Relaxed surfaces of YTaN2 (Pnma)

Miller indices refer to the conventional cell with roughly a = 5.7 Å, b = 3.3 Å, c = 11.0 Å. A slab's termination, or an adsorbate's site, needn't be the most stable one. Unless it was free, the lattice is the bulk crystal's, which may come from another functional.

A (111) slab (24 N, 12 Ta and 12 Y atoms), relaxed in r2SCAN:
48
Lattice="6.5069 0 0 1.6011 11.355 0 0 0 25.2376" pbc="T T F"
N 5.115 9.946 7.816
Y 3.265 10.702 8.661
Ta 6.369 10.92 8.856
N 7.676 9.343 9.007
Y 5.594 8.119 9.271
Ta 2.319 7.766 9.572
N 3.847 6.354 9.825
N 3.263 0.62 9.866
N 6.277 0.802 9.881
N 7.32 6.422 9.969
Y 5.75 4.764 10.45
N 3.609 9.138 10.359
N 3.66 3.412 10.748
Ta 2.537 5.024 10.673
Y 1.635 1.93 11.014
Ta 4.818 1.567 11.07
Y 1.595 10.106 11.423
Ta 4.916 10.424 11.464
N 6.051 8.687 11.738
N 6.099 2.89 12.053
Ta 7.306 7.144 12.066
Y 4.032 7.469 12.112
N 2.399 5.605 12.641
N 5.709 5.75 12.597
N 3.235 11.264 12.586
N 4.873 0.091 12.652
Y 4.076 3.886 13.125
Ta 0.802 4.211 13.172
N 2.009 8.465 13.184
N 2.057 2.669 13.499
Ta 3.192 0.931 13.774
Y 6.513 1.249 13.815
Y 6.472 9.425 14.224
Ta 3.29 9.788 14.168
N 4.448 7.943 14.489
Ta 5.571 6.331 14.564
Y 2.358 6.592 14.788
N 4.499 2.217 14.879
N 0.788 4.933 15.268
N 4.261 5.001 15.412
N 1.831 10.553 15.357
N 4.845 10.735 15.372
Ta 5.789 3.589 15.666
Y 2.514 3.236 15.966
N 0.432 2.012 16.23
Ta 1.739 0.435 16.381
Y 4.843 0.653 16.577
N 2.993 1.409 17.421

A (111) slab with H added as an adsorbate (1 H, 24 N, 12 Ta and 12 Y atoms), relaxed in r2SCAN with the first 34 atoms held:
49
Lattice="6.5069 0 0 1.6011 11.355 0 0 0 25.2376" pbc="T T F"
N 5.115 9.946 6.566
Y 3.265 10.702 7.411
Ta 6.369 10.92 7.606
N 7.676 9.343 7.757
Y 5.594 8.119 8.021
Ta 2.319 7.766 8.322
N 3.263 0.62 8.616
N 6.277 0.802 8.631
N 3.847 6.354 8.575
N 7.32 6.422 8.719
N 3.609 9.138 9.109
Y 5.75 4.764 9.2
Ta 2.537 5.024 9.423
N 3.66 3.412 9.498
Ta 4.818 1.567 9.82
Y 1.635 1.93 9.764
Y 1.595 10.106 10.173
Ta 4.916 10.424 10.214
N 6.051 8.687 10.488
N 6.099 2.89 10.803
Ta 7.306 7.144 10.816
Y 4.032 7.469 10.862
N 5.709 5.75 11.347
N 3.235 11.264 11.336
N 4.873 0.091 11.402
N 2.399 5.605 11.391
Y 4.076 3.886 11.875
Ta 0.802 4.211 11.922
N 2.009 8.465 11.934
N 2.057 2.669 12.249
Ta 3.192 0.931 12.524
Y 6.513 1.249 12.565
Ta 3.29 9.788 12.918
Y 6.472 9.425 12.974
N 4.44 7.955 13.196
Ta 5.654 6.344 13.341
Y 2.404 6.6 13.54
N 4.498 2.222 13.621
N 0.801 4.951 14.011
N 4.268 5.047 14.129
N 1.832 10.569 14.1
N 4.845 10.747 14.119
H 6.867 7.554 14.237
Ta 5.797 3.581 14.387
Y 2.515 3.252 14.716
N 0.438 2.024 14.98
Ta 1.74 0.448 15.135
Y 4.846 0.668 15.329
N 2.996 1.415 16.177

A (111) slab with H added as an adsorbate (1 H, 24 N, 12 Ta and 12 Y atoms), relaxed in r2SCAN with the first 34 atoms held:
49
Lattice="6.5069 0 0 1.6011 11.355 0 0 0 25.2376" pbc="T T F"
N 5.115 9.946 6.566
Y 3.265 10.702 7.411
Ta 6.369 10.92 7.606
N 7.676 9.343 7.757
Y 5.594 8.119 8.021
Ta 2.319 7.766 8.322
N 3.263 0.62 8.616
N 6.277 0.802 8.631
N 3.847 6.354 8.575
N 7.32 6.422 8.719
N 3.609 9.138 9.109
Y 5.75 4.764 9.2
Ta 2.537 5.024 9.423
N 3.66 3.412 9.498
Ta 4.818 1.567 9.82
Y 1.635 1.93 9.764
Y 1.595 10.106 10.173
Ta 4.916 10.424 10.214
N 6.051 8.687 10.488
N 6.099 2.89 10.803
Ta 7.306 7.144 10.816
Y 4.032 7.469 10.862
N 5.709 5.75 11.347
N 3.235 11.264 11.336
N 4.873 0.091 11.402
N 2.399 5.605 11.391
Y 4.076 3.886 11.875
Ta 0.802 4.211 11.922
N 2.009 8.465 11.934
N 2.057 2.669 12.249
Ta 3.192 0.931 12.524
Y 6.513 1.249 12.565
Ta 3.29 9.788 12.918
Y 6.472 9.425 12.974
N 4.449 7.941 13.243
Ta 5.568 6.328 13.32
Y 2.351 6.59 13.541
N 4.479 2.196 13.644
N 0.761 4.952 14.018
N 1.799 10.568 13.986
N 4.244 5.005 14.145
N 4.787 10.772 14.146
Ta 5.785 3.58 14.412
Y 2.488 3.217 14.707
N 0.428 2.037 14.942
Ta 1.638 0.396 15.279
Y 4.857 0.639 15.391
N 2.952 1.416 16.16
H 1.895 11.332 16.55

A (111) slab with H added as an adsorbate (1 H, 24 N, 12 Ta and 12 Y atoms), relaxed in r2SCAN with the first 34 atoms held:
49
Lattice="6.5069 0 0 1.6011 11.355 0 0 0 25.2376" pbc="T T F"
N 5.115 9.946 6.566
Y 3.265 10.702 7.411
Ta 6.369 10.92 7.606
N 7.676 9.343 7.757
Y 5.594 8.119 8.021
Ta 2.319 7.766 8.322
N 3.263 0.62 8.616
N 6.277 0.802 8.631
N 3.847 6.354 8.575
N 7.32 6.422 8.719
N 3.609 9.138 9.109
Y 5.75 4.764 9.2
Ta 2.537 5.024 9.423
N 3.66 3.412 9.498
Ta 4.818 1.567 9.82
Y 1.635 1.93 9.764
Y 1.595 10.106 10.173
Ta 4.916 10.424 10.214
N 6.051 8.687 10.488
N 6.099 2.89 10.803
Ta 7.306 7.144 10.816
Y 4.032 7.469 10.862
N 5.709 5.75 11.347
N 3.235 11.264 11.336
N 4.873 0.091 11.402
N 2.399 5.605 11.391
Y 4.076 3.886 11.875
Ta 0.802 4.211 11.922
N 2.009 8.465 11.934
N 2.057 2.669 12.249
Ta 3.192 0.931 12.524
Y 6.513 1.249 12.565
Ta 3.29 9.788 12.918
Y 6.472 9.425 12.974
N 4.447 7.945 13.238
Ta 5.575 6.33 13.317
Y 2.364 6.586 13.541
N 4.506 2.212 13.631
N 0.787 4.923 14.022
N 4.854 10.739 14.128
N 4.251 5.001 14.156
N 1.816 10.586 14.151
Ta 5.763 3.591 14.431
Y 2.468 3.238 14.635
N 0.44 2.006 15.026
Ta 1.694 0.386 15.073
Y 4.873 0.639 15.3
N 2.978 1.298 16.351
H 2.853 1.662 17.292

A (111) slab with OH added as an adsorbate (1 H, 24 N, 1 O, 12 Ta and 12 Y atoms), relaxed in r2SCAN with the first 34 atoms held:
50
Lattice="6.5069 0 0 1.6011 11.355 0 0 0 25.2376" pbc="T T F"
N 5.115 9.946 6.566
Y 3.265 10.702 7.411
Ta 6.369 10.92 7.606
N 7.676 9.343 7.757
Y 5.594 8.119 8.021
Ta 2.319 7.766 8.322
N 3.263 0.62 8.616
N 6.277 0.802 8.631
N 3.847 6.354 8.575
N 7.32 6.422 8.719
N 3.609 9.138 9.109
Y 5.75 4.764 9.2
Ta 2.537 5.024 9.423
N 3.66 3.412 9.498
Ta 4.818 1.567 9.82
Y 1.635 1.93 9.764
Y 1.595 10.106 10.173
Ta 4.916 10.424 10.214
N 6.051 8.687 10.488
N 6.099 2.89 10.803
Ta 7.306 7.144 10.816
Y 4.032 7.469 10.862
N 5.709 5.75 11.347
N 3.235 11.264 11.336
N 4.873 0.091 11.402
N 2.399 5.605 11.391
Y 4.076 3.886 11.875
Ta 0.802 4.211 11.922
N 2.009 8.465 11.934
N 2.057 2.669 12.249
Ta 3.192 0.931 12.524
Y 6.513 1.249 12.565
Ta 3.29 9.788 12.918
Y 6.472 9.425 12.974
N 4.45 7.942 13.244
Ta 5.568 6.328 13.32
Y 2.351 6.589 13.54
N 4.483 2.196 13.647
N 0.761 4.947 14.015
N 1.802 10.57 13.983
N 4.249 5.004 14.143
N 4.788 10.767 14.157
Ta 5.788 3.571 14.413
Y 2.496 3.21 14.698
N 0.451 2.039 14.928
Ta 1.64 0.388 15.281
Y 4.856 0.61 15.412
N 2.949 1.397 16.18
O 1.782 11.193 16.703
H 0.396 0.149 17.586

A (111) slab with OH added as an adsorbate (1 H, 24 N, 1 O, 12 Ta and 12 Y atoms), relaxed in r2SCAN with the first 34 atoms held:
50
Lattice="6.5069 0 0 1.6011 11.355 0 0 0 25.2376" pbc="T T F"
N 5.115 9.946 6.566
Y 3.265 10.702 7.411
Ta 6.369 10.92 7.606
N 7.676 9.343 7.757
Y 5.594 8.119 8.021
Ta 2.319 7.766 8.322
N 3.263 0.62 8.616
N 6.277 0.802 8.631
N 3.847 6.354 8.575
N 7.32 6.422 8.719
N 3.609 9.138 9.109
Y 5.75 4.764 9.2
Ta 2.537 5.024 9.423
N 3.66 3.412 9.498
Ta 4.818 1.567 9.82
Y 1.635 1.93 9.764
Y 1.595 10.106 10.173
Ta 4.916 10.424 10.214
N 6.051 8.687 10.488
N 6.099 2.89 10.803
Ta 7.306 7.144 10.816
Y 4.032 7.469 10.862
N 5.709 5.75 11.347
N 3.235 11.264 11.336
N 4.873 0.091 11.402
N 2.399 5.605 11.391
Y 4.076 3.886 11.875
Ta 0.802 4.211 11.922
N 2.009 8.465 11.934
N 2.057 2.669 12.249
Ta 3.192 0.931 12.524
Y 6.513 1.249 12.565
Ta 3.29 9.788 12.918
Y 6.472 9.425 12.974
N 4.43 7.946 13.196
Ta 5.656 6.342 13.345
N 4.496 2.224 13.619
Y 2.399 6.614 13.557
N 0.803 4.932 14.012
N 4.273 5.058 14.113
N 1.835 10.588 14.089
N 4.841 10.747 14.124
Ta 5.802 3.579 14.389
O 6.961 7.671 14.503
Y 2.51 3.246 14.712
N 0.439 2.023 14.983
Ta 1.736 0.442 15.142
Y 4.846 0.676 15.326
H 6.724 7.814 15.425
N 2.994 1.418 16.179

A (203) slab (40 N, 20 Ta and 20 Y atoms), relaxed in r2SCAN:
80
Lattice="3.2277 0 0 0 27.7782 0 0 0 26.3687" pbc="T T F"
N 2.421 3.554 8.049
Y 0.807 19.982 8.27
Ta 2.421 5.605 8.55
N 2.421 21.643 8.469
N 2.421 7.6 8.59
N 0.807 11.129 8.63
N 2.421 25.445 8.629
Y 2.421 13.013 8.663
N 0.807 0.858 8.827
Ta 2.421 9.649 8.785
N 0.807 14.744 8.927
Ta 0.807 26.626 8.946
Ta 0.807 2.812 8.963
Y 0.807 23.295 8.956
Y 2.421 16.492 9.306
N 2.421 18.981 9.743
N 0.807 5.298 9.756
Y 0.807 7.596 10.474
Ta 2.421 21.119 10.617
N 2.421 9.496 10.689
Y 2.421 0.85 10.821
N 2.421 23.219 10.792
N 2.421 12.972 10.894
N 0.807 2.676 11.026
N 0.807 16.632 11.044
Ta 2.421 25.263 10.998
N 0.807 26.78 11.007
Ta 0.807 14.483 11.071
Y 0.807 11.255 11.156
Ta 0.807 18.722 11.242
Y 2.421 4.523 11.515
N 0.807 20.858 12.022
N 2.421 6.945 12.124
Y 0.807 23.171 12.672
Ta 2.421 9.081 12.814
Y 2.421 16.539 12.948
N 2.421 25.061 13.033
N 2.421 0.866 13.108
N 2.421 11.1 13.053
Ta 2.421 13.243 13.115
Ta 0.807 2.37 13.253
N 0.807 4.512 13.315
N 0.807 14.747 13.261
N 0.807 18.33 13.336
Y 0.807 26.852 13.421
Ta 0.807 6.532 13.554
Y 2.421 20.22 13.697
N 0.807 8.668 14.244
N 2.421 22.533 14.347
Y 0.807 11.09 14.854
Ta 2.421 24.669 15.127
Y 2.421 4.358 15.212
Ta 2.421 1.13 15.297
N 2.421 12.937 15.342
N 2.421 26.759 15.325
N 2.421 16.611 15.362
Ta 0.807 18.128 15.371
N 0.807 2.641 15.475
Y 0.807 14.763 15.547
N 0.807 20.172 15.576
N 0.807 6.117 15.68
Ta 0.807 22.272 15.752
Y 2.421 8.017 15.895
N 2.421 10.315 16.612
N 0.807 24.41 16.626
Y 0.807 26.899 17.063
N 2.421 0.869 17.441
Ta 2.421 12.801 17.406
Ta 2.421 16.765 17.423
Y 2.421 20.096 17.413
N 2.421 14.755 17.542
Ta 0.807 5.964 17.584
Y 0.807 2.6 17.706
N 2.421 4.484 17.739
N 0.807 17.946 17.74
N 0.807 8.013 17.779
Ta 0.807 10.007 17.819
N 0.807 21.748 17.899
Y 2.421 23.409 18.098
N 0.807 12.059 18.319

A (013) slab (40 N, 20 Ta and 20 Y atoms), relaxed in r2SCAN:
80
Lattice="5.65 0 0 0 14.6576 0 0 0 26.9605" pbc="T T F"
Ta 5.061 0.605 7.911
Ta 3.414 7.934 7.911
N 4.24 6.086 8.139
N 4.235 13.415 8.139
Y 5.163 3.885 8.322
Y 3.312 11.214 8.322
N 0.864 1.778 8.641
N 3.694 1.753 8.563
N 1.961 9.107 8.641
N 4.781 9.082 8.563
Y 0.505 7.14 9.085
Y 2.32 14.469 9.085
N 1.441 4.757 9.243
N 1.384 12.086 9.243
Ta 2.281 2.924 9.692
Ta 0.544 10.253 9.692
Ta 3.242 5.82 9.975
Ta 5.233 13.149 9.975
N 4.198 3.867 10.429
N 4.277 11.196 10.429
Y 5.114 1.599 10.704
Y 3.361 8.928 10.704
N 4.743 6.864 11.013
N 3.732 14.192 11.013
N 1.906 6.963 11.109
N 0.919 14.292 11.109
Y 0.445 4.941 11.507
Y 2.38 12.27 11.507
N 1.423 2.629 11.6
N 1.402 9.958 11.6
Ta 2.362 0.727 12.085
Ta 0.463 8.056 12.085
Ta 3.264 3.595 12.429
Ta 5.211 10.924 12.429
N 4.199 1.659 12.929
N 4.276 8.988 12.929
Y 3.311 6.723 13.082
Y 5.164 14.051 13.082
N 4.722 4.698 13.453
N 1.897 4.763 13.508
N 3.753 12.026 13.453
N 0.928 12.092 13.508
Y 0.486 2.738 13.878
Y 2.339 10.067 13.878
N 1.451 0.473 14.031
N 1.374 7.802 14.031
Ta 0.439 5.866 14.532
Ta 2.386 13.195 14.532
Ta 3.288 1.405 14.876
Ta 5.187 8.734 14.876
N 4.248 6.832 15.36
N 4.227 14.161 15.36
Y 3.27 4.52 15.454
Y 5.205 11.849 15.454
N 4.731 2.498 15.852
N 1.918 2.597 15.948
N 3.744 9.826 15.852
N 0.907 9.926 15.948
Y 0.536 0.533 16.257
Y 2.289 7.862 16.257
N 1.373 5.594 16.531
N 1.452 12.923 16.531
Ta 0.417 3.641 16.986
Ta 2.408 10.97 16.986
Ta 5.106 6.537 17.268
Ta 3.369 13.865 17.268
N 4.266 4.704 17.718
N 4.209 12.033 17.718
Y 3.33 2.321 17.875
Y 5.144 9.65 17.875
N 4.786 0.355 18.32
N 3.689 7.683 18.32
N 1.956 0.379 18.397
N 0.869 7.708 18.397
Y 2.338 5.576 18.639
Y 0.487 12.905 18.639
N 1.415 3.375 18.822
N 1.41 10.704 18.822
Ta 0.589 1.527 19.049
Ta 2.236 8.856 19.049

A (114) slab (48 N, 24 Ta and 24 Y atoms), relaxed in r2SCAN:
96
Lattice="6.5069 0 0 -0.1027 15.7085 0 0 0 27.9081" pbc="T T F"
Ta 4.545 10.204 7.942
N 4.587 8.2 8.198
N 3.523 11.925 8.254
Y 4.884 5.831 8.482
Y 5.609 13.224 8.702
N 5.091 3.597 8.99
Ta 2.404 13.362 8.989
N 3.713 14.905 8.969
N 5.918 10.745 9.124
N 0.714 14.904 9.079
Y 5.62 1.06 9.446
Ta 2.31 0.601 9.465
Ta 3.198 8.254 9.747
N 1.133 2.267 9.754
Y -0.05 8.507 9.842
N 3.223 6.12 10.012
N 6.461 5.936 10.057
Y 3.157 3.641 10.245
N 1.927 9.802 10.263
Ta 6.354 3.866 10.45
Y 3.972 11.169 10.68
Ta 0.686 11.318 10.748
N 3.592 1.334 10.856
N 2.286 12.843 10.921
N 5.605 12.954 11.024
N 4.407 8.709 11.184
Ta 0.685 14.45 11.257
Ta 1.569 6.275 11.469
Y 3.951 14.67 11.502
N 6.033 0.257 11.741
N 4.86 3.983 11.923
Y 4.852 6.431 11.854
N 1.55 4.109 11.981
Y 1.574 1.668 12.242
N 0.351 7.816 12.201
Ta 4.888 1.855 12.474
Y 2.362 9.134 12.601
Ta 5.615 9.384 12.775
N 0.705 10.862 12.905
N 1.886 15.013 12.866
N 3.989 10.902 13.025
N 2.797 6.704 13.077
Ta 5.629 12.387 13.159
Y 2.33 12.615 13.4
Ta 6.451 4.17 13.495
Y 3.213 4.396 13.714
N 4.352 13.936 13.741
N 3.221 1.969 13.902
N 6.488 2.032 14.006
N 5.254 5.772 14.167
Y 6.393 15.313 14.194
Ta 3.156 15.539 14.413
Y 0.77 7.094 14.508
Ta 3.978 7.322 14.749
N 0.302 13.004 14.831
N 5.617 8.807 14.883
N 1.213 4.695 15.042
N 2.395 8.847 15.003
Ta 3.991 10.324 15.133
Y 0.737 10.575 15.307
Ta 4.821 2.145 15.434
Y 1.628 2.332 15.666
N 2.748 11.892 15.707
N 1.549 15.599 15.927
N 4.849 0.017 15.985
Y 4.755 13.277 16.054
N 3.676 3.743 16.167
Y 5.655 5.039 16.406
Ta 1.531 13.434 16.439
Ta 2.414 5.258 16.651
N 5.2 11 16.724
N 4.002 6.755 16.884
N 0.813 6.866 16.987
N 6.117 2.666 17.052
Ta 2.413 8.391 17.16
Y 5.634 8.54 17.228
Ta 3.355 0.134 17.458
N 1.172 9.907 17.646
Y 0.045 0.359 17.663
N 6.384 13.589 17.896
N 3.146 13.773 17.851
Y 3.15 11.202 18.066
N 2.069 1.733 18.154
Ta 6.408 11.455 18.161
Ta 0.892 3.399 18.443
Y 4.089 2.94 18.462
N 2.385 4.804 18.83
N 3.688 8.963 18.784
N 4.618 0.403 18.918
N 5.894 4.803 18.939
Ta 0.696 6.347 18.919
Y 3.997 6.485 19.206
Y 4.722 13.877 19.426
N 6.084 7.784 19.654
N 5.019 11.509 19.71
Ta 5.061 9.504 19.966

A (101) slab (48 N, 24 Ta and 24 Y atoms), relaxed in r2SCAN with the first 42 atoms held:
96
Lattice="6.4554 0 0 0 12.3695 0 0 0 30.3784" pbc="T T F"
N 2.421 7.001 11.944
N 5.648 7.001 11.944
Y 0.807 8.686 12.676
Y 4.035 8.686 12.676
N 2.421 10.486 12.832
N 5.648 10.486 12.832
N 2.421 4.245 12.862
N 5.648 4.245 12.862
Ta 0.807 11.994 13.077
Ta 4.035 11.994 13.077
N 0.807 1.655 13.577
N 4.035 1.655 13.577
Ta 2.421 6.224 13.885
Ta 5.648 6.224 13.885
Ta 0.807 3.565 14.229
Ta 4.035 3.565 14.229
N 2.421 8.134 14.537
N 5.648 8.134 14.537
Ta 2.421 10.165 15.037
Ta 5.648 10.165 15.037
N 0.807 5.544 15.252
N 4.035 5.544 15.252
N 0.807 11.672 15.281
N 4.035 11.672 15.281
Y 2.421 1.103 15.438
Y 5.648 1.103 15.438
N 0.807 2.788 16.17
N 4.035 2.788 16.17
Y 0.807 7.747 16.334
Y 4.035 7.747 16.334
Y 2.421 4.622 16.806
Y 5.648 4.622 16.806
N 2.421 9.582 16.97
N 5.648 9.582 16.97
Y 0.807 11.267 17.702
Y 4.035 11.267 17.702
N 2.421 0.697 17.859
N 5.648 0.697 17.859
N 2.421 6.826 17.888
N 5.648 6.826 17.888
Ta 0.807 2.205 18.103
Ta 4.035 2.205 18.103
Y 4.035 6.152 7.817
N 2.466 8.289 7.794
N 5.603 8.289 7.794
N 2.416 1.637 8.181
N 5.653 1.637 8.181
Ta 0.807 9.291 8.255
Ta 4.035 9.364 8.284
N 4.035 11.314 8.529
N 0.807 11.281 8.571
Ta 0.807 0.844 9.046
Ta 4.035 0.826 9.044
Ta 2.574 3.528 8.994
Ta 5.495 3.528 8.994
N 2.449 5.529 9.425
N 5.62 5.529 9.425
Ta 2.367 7.535 9.991
Ta 5.702 7.535 9.991
N 0.807 3.038 10.137
N 4.035 2.996 10.308
N 0.807 9.096 10.331
N 4.035 9.065 10.292
Y 2.407 10.902 10.5
Y 5.662 10.902 10.5
N 0.807 0.246 11.074
N 4.035 0.228 11.062
Y 0.807 5.163 11.258
Y 4.035 5.217 11.354
Y 2.418 2.038 11.812
Y 5.651 2.038 11.812
N 0.807 4.241 18.625
N 4.035 4.275 18.596
Ta 2.435 8.793 18.957
Ta 5.634 8.793 18.957
Ta 0.807 6.236 19.192
Ta 4.035 6.228 19.193
N 2.441 10.752 19.549
N 5.628 10.752 19.549
Ta 2.504 0.464 20.077
Ta 5.565 0.464 20.077
N 4.035 1.92 20.259
N 0.807 8.164 20.327
Y 2.42 3.787 20.441
Y 5.649 3.787 20.441
N 4.035 8.205 20.368
N 0.807 1.905 20.544
N 0.807 5.408 21.201
N 4.035 5.398 21.203
Y 0.807 10.374 21.22
Y 4.035 10.514 21.358
Y 2.418 6.95 21.696
Y 5.651 6.95 21.696
N 2.3 12.037 21.925
N 5.769 12.037 21.925
Y 0.807 1.002 22.641

A (304) slab (56 N, 28 Ta and 28 Y atoms), relaxed in r2SCAN with the first 46 atoms held:
112
Lattice="3.2277 0 0 0 40.0062 0 0 0 26.9362" pbc="T T F"
N 0.807 33.069 11.413
Y 2.421 4.615 11.516
N 2.421 13.125 11.499
Ta 2.421 21.301 11.525
Y 0.807 11.32 11.57
Ta 0.807 14.651 11.552
N 0.807 16.729 11.793
N 2.421 23.278 11.932
Ta 0.807 18.706 12.2
Ta 2.421 25.355 12.173
N 0.807 26.881 12.226
Y 2.421 28.686 12.155
Y 0.807 35.391 12.209
N 2.421 6.937 12.312
N 2.421 37.291 12.609
N 0.807 30.45 12.67
N 0.807 20.798 12.967
N 2.421 0.854 13.053
Ta 0.807 2.38 13.106
Ta 2.421 9.029 13.079
Y 2.421 32.35 13.07
Y 0.807 39.055 13.124
N 0.807 4.457 13.347
N 2.421 11.006 13.486
Ta 2.421 13.083 13.727
Y 2.421 16.415 13.709
Ta 0.807 6.434 13.754
N 0.807 14.609 13.78
Y 0.807 23.12 13.763
N 2.421 34.672 13.866
N 0.807 18.179 14.224
N 2.421 25.019 14.163
N 0.807 8.526 14.521
Y 2.421 20.078 14.624
N 2.421 28.589 14.607
Ta 2.421 36.764 14.633
Y 0.807 26.783 14.678
Ta 0.807 30.115 14.66
N 0.807 32.192 14.901
N 2.421 38.741 15.04
Ta 2.421 0.812 15.281
N 0.807 2.338 15.334
Y 2.421 4.143 15.263
Y 0.807 10.848 15.317
Ta 0.807 34.169 15.308
N 2.421 22.4 15.42
N 2.421 3.813 7.982
N 2.421 37.902 8.26
Ta 2.421 5.812 8.639
Y 0.807 35.89 8.629
N 0.807 1.104 8.681
Ta 0.807 39.104 8.67
N 2.421 7.807 8.802
Ta 0.807 3.063 8.912
Ta 2.421 9.845 9.117
N 0.807 11.384 9.057
Y 2.421 13.2 9.192
Y 0.807 20.203 9.206
N 2.421 21.9 9.439
N 0.807 14.957 9.531
N 2.421 31.466 9.516
N 0.807 5.424 9.84
N 2.421 25.649 9.808
Y 2.421 16.773 10.004
Y 0.807 23.506 10.013
Ta 2.421 33.431 10.028
Ta 0.807 26.837 10.167
N 0.807 28.842 10.251
N 2.421 35.554 10.312
Ta 0.807 30.819 10.51
Ta 2.421 37.651 10.614
Y 2.421 0.975 10.671
Y 0.807 7.688 10.68
N 2.421 19.21 10.704
N 0.807 39.158 10.751
N 0.807 2.756 11.002
N 2.421 9.588 11.008
N 0.807 5.876 15.824
N 2.421 12.715 15.829
N 2.421 16.339 16.103
N 0.807 36.297 16.118
Y 2.421 7.778 16.154
Y 0.807 14.497 16.171
Ta 0.807 17.86 16.216
Ta 2.421 24.503 16.221
N 0.807 19.908 16.508
N 2.421 26.48 16.559
Ta 0.807 21.954 16.803
Y 2.421 31.926 16.809
Y 0.807 38.7 16.825
N 0.807 30.032 16.863
N 2.421 10.043 16.991
Ta 2.421 28.626 16.977
N 2.421 0.516 17.301
N 0.807 33.632 17.37
Y 0.807 2.265 17.641
Y 2.421 35.274 17.631
Ta 0.807 5.622 17.715
N 0.807 24.007 17.716
N 2.421 4.082 17.775
Ta 2.421 12.395 17.915
N 0.807 7.657 18.031
Ta 0.807 9.657 18.193
N 2.421 14.36 18.157
Ta 2.421 16.36 18.176
Y 2.421 19.705 18.366
Y 0.807 26.401 18.432
N 0.807 17.534 18.568
N 2.421 27.942 18.717
N 0.807 11.65 18.855
N 0.807 21.308 18.936
Y 2.421 22.957 19.178

A (101) slab (24 N, 12 Ta and 12 Y atoms), relaxed in r2SCAN with the first 18 atoms held:
48
Lattice="3.2277 0 0 0 12.3695 0 0 0 29.6459" pbc="T T F"
Y 2.421 1.103 11.944
N 0.807 2.788 12.676
Y 0.807 7.747 12.84
Y 2.421 4.622 13.312
N 2.421 9.582 13.476
Y 0.807 11.267 14.208
N 2.421 0.697 14.364
N 2.421 6.826 14.394
Ta 0.807 2.205 14.609
N 0.807 4.235 15.109
Ta 2.421 8.805 15.417
Ta 0.807 6.145 15.761
N 2.421 10.715 16.069
Ta 2.421 0.376 16.569
N 0.807 1.883 16.813
N 0.807 8.125 16.784
Y 2.421 3.683 16.97
N 0.807 5.369 17.702
N 0.807 0.425 7.815
Y 0.807 5.441 7.966
Y 2.421 1.92 8.289
N 2.421 6.992 8.454
Y 0.807 8.573 9.223
N 2.421 4.18 9.275
N 2.421 10.532 9.349
Ta 0.807 11.875 9.444
N 0.807 1.624 10.133
Ta 2.421 6.129 10.469
Ta 0.807 3.566 10.679
N 2.421 8.116 11.031
Ta 2.421 10.153 11.554
N 0.807 5.564 11.805
N 0.807 11.637 11.787
Y 0.807 10.31 17.873
Y 2.421 7.175 18.366
N 2.421 12.15 18.585
Y 0.807 1.495 19.161
N 2.421 3.295 19.309
N 2.421 9.357 19.434
Ta 0.807 4.759 19.647
N 0.807 6.801 20.214
Ta 2.421 11.58 20.614
Ta 0.807 8.861 20.755
N 2.421 1.119 21.101
Ta 2.421 3.096 21.393
N 0.807 10.774 21.464
Y 2.421 6.259 21.844
N 0.807 4.228 21.953

A (201) slab (32 N, 16 Ta and 16 Y atoms), relaxed in r2SCAN:
64
Lattice="3.2277 0 0 0 22.7212 0 0 0 26.1593" pbc="T T F"
N 2.421 22.215 7.904
Y 0.807 6.345 7.964
Ta 2.421 17.323 8.001
Y 2.421 12.197 8.288
Ta 0.807 0.402 8.5
N 2.421 7.719 8.714
N 0.807 16.415 8.752
N 2.421 19.01 8.808
N 2.421 4.878 9.064
N 0.807 2.217 9.206
N 0.807 13.417 9.184
Ta 2.421 20.831 9.618
Y 0.807 9.177 9.731
Ta 0.807 3.992 10.108
N 2.421 10.985 10.181
Y 2.421 14.953 10.193
N 0.807 22.314 10.329
Y 0.807 18.287 10.547
Ta 2.421 6.549 10.588
Y 2.421 1.407 11.011
Ta 0.807 12.283 11.01
N 2.421 8.369 11.471
N 2.421 19.936 11.466
N 0.807 5.712 11.697
N 2.421 17.005 11.777
N 0.807 2.864 11.938
N 0.807 14.284 11.88
Ta 2.421 10.313 12.344
Y 0.807 21.422 12.551
Ta 0.807 16.012 12.91
Y 2.421 4.391 12.972
N 2.421 0.404 13.055
N 0.807 11.659 13.104
Y 0.807 7.673 13.187
Ta 2.421 18.772 13.249
Y 2.421 13.362 13.609
Ta 0.807 1.75 13.815
N 2.421 9.199 14.222
N 2.421 20.5 14.28
N 0.807 17.78 14.382
N 2.421 6.351 14.462
N 0.807 3.694 14.688
N 0.807 14.848 14.694
Y 0.807 10.656 15.148
Ta 2.421 22.501 15.149
Ta 0.807 5.514 15.571
Y 2.421 16.498 15.612
N 2.421 12.47 15.83
N 0.807 1.078 15.979
Y 0.807 19.832 15.966
Ta 2.421 8.071 16.052
Y 2.421 2.886 16.428
Ta 0.807 13.954 16.541
N 2.421 9.846 16.953
N 2.421 21.368 16.975
N 0.807 7.185 17.095
N 0.807 4.344 17.445
N 0.807 15.775 17.352
N 2.421 18.369 17.407
Ta 2.421 11.661 17.659
Y 0.807 22.587 17.872
Y 2.421 5.718 18.195
Ta 0.807 17.461 18.158
N 0.807 12.57 18.255
